Relaxed point defects in NiSc2O4 (P4122)

Each is one defect in a periodic cell, named by the atoms that it adds and removes. Nearby atoms may have rearranged, and its site needn't be the most stable one. Unless it was free, the lattice is the bulk crystal's, which may come from another functional.

One O vacancy (Ni16O63Sc32), relaxed in r2SCAN+U:
111
Lattice="-12.2599 0 0 0 -12.2599 0 6.1299 6.1299 8.7046" pbc="T T T"
Ni -6.135 -10.766 0.003
Sc -3.066 -10.801 0.004
Ni -0.001 -10.77 0
Sc -9.188 -4.683 0.014
Sc -3.061 -4.67 0.001
Ni -12.255 -4.639 0
Ni -6.13 -4.644 0.003
O -7.655 -12.193 0.082
O -1.527 -12.187 0.081
O -7.675 -9.303 0.083
O -1.54 -9.298 0.071
O -7.638 -6.07 0.093
O -1.52 -6.054 0.086
O -7.665 -3.174 0.074
O -1.54 -3.166 0.07
Sc -10.723 -7.657 1.094
Sc -4.618 -7.655 1.096
Sc -10.728 -1.535 1.087
Sc -4.603 -1.528 1.087
O -9.103 -10.728 2.103
O -6.206 -10.724 2.09
O -2.962 -10.717 2.104
O -0.076 -10.733 2.092
O -9.096 -4.58 2.102
O -6.187 -4.619 2.095
O -2.956 -4.585 2.103
O -0.067 -4.603 2.093
Sc -7.63 -9.225 2.185
Sc -1.461 -9.191 2.174
O -9.067 -7.679 2.247
O -2.984 -7.668 2.239
Ni -7.506 -6.227 2.211
Ni -1.489 -6.125 2.175
Sc -7.592 -3.087 2.181
Sc -1.454 -3.061 2.175
O -9.088 -1.543 2.247
O -2.963 -1.539 2.249
Ni -7.618 -0.009 2.173
Ni -1.491 0.001 2.175
O -0.07 -7.652 2.257
O -6.2 -1.53 2.259
O -0.067 -1.52 2.259
Sc -4.593 -4.594 3.266
Sc 1.535 -4.597 3.262
Sc -4.605 1.536 3.261
Sc 1.515 1.526 3.269
Ni -6.146 -7.586 4.243
O -7.658 -9.082 4.261
O -1.542 -9.087 4.277
O -7.661 -6.181 4.285
O -1.527 -6.198 4.265
O -7.669 -2.955 4.284
O -1.542 -2.96 4.281
Sc -9.193 -1.453 4.35
O -7.654 -0.06 4.266
O -1.523 -0.065 4.269
O -4.585 -9.088 4.415
O 1.547 -9.089 4.421
Sc -9.19 -7.574 4.356
Sc -3.071 -7.586 4.353
Ni -0.001 -7.617 4.351
O -4.61 -6.196 4.428
O 1.523 -6.199 4.434
O -4.589 -2.955 4.428
O 1.542 -2.958 4.428
Ni -6.13 -1.484 4.352
Sc -3.065 -1.452 4.354
Ni -0.001 -1.487 4.353
O -4.607 -0.064 4.434
O 1.521 -0.068 4.439
Sc -1.527 -4.601 5.439
Sc -7.656 1.538 5.438
Sc -1.532 1.531 5.443
Sc -7.661 -4.587 5.452
O -6.063 -7.658 6.433
O 0.068 -7.653 6.446
O -6.064 -1.521 6.448
O 0.068 -1.52 6.447
O -3.169 -7.669 6.454
O 2.962 -7.671 6.455
Ni -4.653 -6.136 6.519
Ni 1.486 -6.127 6.53
Sc -4.674 -3.058 6.531
Sc 1.456 -3.057 6.529
O -3.166 -1.539 6.46
O 2.962 -1.537 6.454
Ni -4.639 0.003 6.53
Ni 1.488 0 6.53
Sc -4.681 3.071 6.523
Sc 1.457 3.066 6.528
O -6.058 -4.602 6.616
O -3.17 -4.589 6.596
O 0.068 -4.599 6.617
O 2.954 -4.583 6.607
O -6.062 1.523 6.61
O -3.168 1.539 6.603
O 0.071 1.524 6.612
O 2.963 1.541 6.6
Sc -1.526 -1.531 7.626
Sc 4.597 -1.523 7.622
Sc -1.53 4.595 7.618
Sc 4.61 4.605 7.61
O -4.61 -6.065 8.619
O 1.519 -6.053 8.625
O -4.585 -3.167 8.637
O 1.539 -3.146 8.646
O -4.604 0.064 8.624
O 1.525 0.056 8.633
O -4.587 2.959 8.629
O 1.541 2.959 8.632
Sc -3.072 -4.683 8.693
